Relaxed structures: Im-3m Mo(110) on Fdd2 PdF4(010)

7 cells of Mo(110) on 2 of PdF4(010), with [1-13] along [101]; the film is strained by +4.3% and −0.7% in the plane and −1.2% along its normal. The learned potential PET-MAD placed the film on the substrate, for up to three pairs of terminations. DFT then relaxed up to 6 Å on each side of the interface, with the rest of the substrate held and the rest of the film rigid, and the same atoms of each slab alone.

The interface (F80Mo42Pd20), relaxed in r2SCAN+rVV10:
142
Lattice="5.3388 0 0 -0.5062 9.5214 0 0 0 50.4" pbc="T T F"
F 4.851 2.57 7.042
F 1.929 7.331 7.042
F 2.285 2.543 7.672
F 4.701 7.304 7.672
Pd 3.862 2.267 8.572
Pd 0.94 7.028 8.572
F 4.055 4.003 9.149
F 1.133 8.763 9.149
F 0.221 1.687 9.472
F 2.638 6.448 9.472
F 1.441 4.046 10.1
F 3.857 8.807 10.1
F 2.851 1.696 10.185
F -0.071 6.456 10.185
Pd 1.182 2.438 10.975
Pd 3.598 7.198 10.975
F 4.938 3.014 11.734
F 2.015 7.775 11.734
F 1.03 0.63 11.842
F 3.446 5.39 11.842
F 3.743 0.602 12.527
F 2.234 3.018 12.503
F 0.821 5.363 12.527
F 4.651 7.779 12.503
Pd 5.295 0.071 13.359
Pd 2.373 4.831 13.359
F 0.198 1.707 14.192
F 4.052 4.124 14.205
F 2.614 6.468 14.192
F 1.129 8.885 14.205
F 2.867 1.707 14.885
F 1.382 4.124 14.872
F -0.055 6.468 14.885
F 3.799 8.885 14.872
Pd 2.626 0.071 15.718
Pd 5.042 4.831 15.718
F 1.058 0.596 16.552
F 4.913 3.014 16.564
F 3.474 5.357 16.552
F 1.991 7.775 16.564
F 3.705 0.634 17.231
F 2.266 2.976 17.244
F 0.783 5.395 17.231
F 4.682 7.737 17.244
Pd 3.834 2.451 18.078
Pd 0.912 7.212 18.078
F 0.174 1.744 18.924
F 4.075 4.087 18.911
F 2.59 6.504 18.924
F 1.153 8.848 18.911
F 2.843 1.744 19.591
F 1.406 4.087 19.604
F -0.079 6.504 19.591
F 3.822 8.848 19.604
Pd 1.165 2.451 20.437
Pd 3.581 7.212 20.437
F 1.036 0.634 21.283
F 4.935 2.976 21.27
F 3.452 5.395 21.283
F 2.013 7.737 21.27
F 3.727 0.596 21.963
F 2.244 3.014 21.95
F 0.805 5.357 21.963
F 4.66 7.775 21.95
Pd 5.295 0.071 22.796
Pd 2.373 4.831 22.796
F 0.198 1.707 23.63
F 4.052 4.124 23.643
F 2.614 6.468 23.63
F 1.129 8.885 23.643
F 2.867 1.707 24.322
F 1.382 4.124 24.309
F -0.055 6.468 24.322
F 3.799 8.885 24.309
Pd 2.626 0.071 25.156
Pd 5.042 4.831 25.156
F 1.879 7.764 25.92
F 5.013 2.999 25.983
F 1.077 0.571 26.056
F 3.578 5.566 26.201
F 2.428 3.215 26.619
F 3.622 0.66 26.713
F 0.836 5.273 26.678
Pd 3.898 2.547 27.54
Pd 2.069 6.581 27.465
F 0.33 7.334 28.525
F 2.968 8.027 28.513
F 0.071 1.806 28.644
F 4.642 4.298 28.556
Pd 1.077 3.509 28.814
F 2.116 5.236 28.938
F 2.694 2.38 29.126
Pd 4.561 8.451 29.612
F 3.964 0.22 30.948
F 4.457 3.076 31.029
F -0.087 5.784 30.985
F 0.827 8.687 30.952
F 2.424 6.987 31.299
F 1.112 1.705 31.379
F 1.837 4.32 31.363
Mo 4.409 1.602 32.54
Mo 4.948 4.375 32.536
Mo 0.273 7.09 32.514
Mo 3.506 8.344 32.601
Mo 2.294 2.855 32.721
Mo 2.897 5.589 32.702
Mo 1.504 0.195 32.775
Mo 1.325 5.003 34.746
Mo 3.082 0.854 34.811
Mo 0.714 2.284 34.755
Mo 4.337 6.346 34.839
Mo 1.972 7.676 34.776
Mo -0.39 9.072 34.793
Mo 3.707 3.597 34.862
Mo 1.575 0.204 36.986
Mo 4.557 1.546 37.008
Mo 2.201 2.928 36.987
Mo -0.166 4.274 36.996
Mo 2.81 5.645 37.005
Mo 0.449 7.001 36.988
Mo 3.417 8.354 37.011
Mo 3.073 0.88 39.201
Mo 0.712 2.24 39.201
Mo 3.691 3.6 39.201
Mo 1.33 4.961 39.201
Mo 4.309 6.321 39.201
Mo 1.948 7.681 39.201
Mo -0.412 9.041 39.201
Mo 1.585 0.2 41.4
Mo 4.563 1.56 41.4
Mo 2.203 2.921 41.4
Mo -0.157 4.281 41.4
Mo 2.821 5.641 41.4
Mo 0.461 7.001 41.4
Mo 3.439 8.361 41.4
Mo 3.076 0.878 43.486
Mo 0.716 2.238 43.486
Mo 3.695 3.598 43.486
Mo 1.334 4.959 43.486
Mo 4.313 6.319 43.486
Mo 1.952 7.679 43.486
Mo -0.408 9.039 43.486

The strained slab of Im-3m Mo(110) alone (Mo42), relaxed in r2SCAN+rVV10:
42
Lattice="5.3388 0 0 -0.5062 9.5214 0 0 0 24" pbc="T T F"
Mo 1.334 0.01 6.591
Mo 4.312 1.37 6.591
Mo 1.952 2.73 6.591
Mo 4.93 4.09 6.591
Mo 2.57 5.45 6.591
Mo 0.209 6.811 6.591
Mo 3.188 8.171 6.591
Mo 2.824 0.689 8.678
Mo 0.463 2.05 8.678
Mo 3.442 3.41 8.678
Mo 1.081 4.77 8.678
Mo 4.06 6.13 8.678
Mo 1.699 7.49 8.678
Mo 4.678 8.851 8.678
Mo 1.334 0.009 10.878
Mo 4.312 1.37 10.878
Mo 1.952 2.73 10.878
Mo 4.93 4.09 10.878
Mo 2.57 5.45 10.878
Mo 0.209 6.81 10.878
Mo 3.188 8.171 10.878
Mo 2.822 0.69 13.092
Mo 0.462 2.05 13.092
Mo 3.441 3.41 13.092
Mo 1.08 4.77 13.092
Mo 4.059 6.131 13.092
Mo 1.698 7.491 13.092
Mo 4.677 8.851 13.092
Mo 1.335 0.01 15.291
Mo 4.313 1.37 15.291
Mo 1.953 2.73 15.291
Mo 4.931 4.09 15.291
Mo 2.571 5.451 15.291
Mo 0.211 6.811 15.291
Mo 3.189 8.171 15.291
Mo 2.826 0.688 17.377
Mo 0.466 2.048 17.377
Mo 3.445 3.408 17.377
Mo 1.084 4.768 17.377
Mo 4.062 6.128 17.377
Mo 1.702 7.489 17.377
Mo 4.681 8.849 17.377
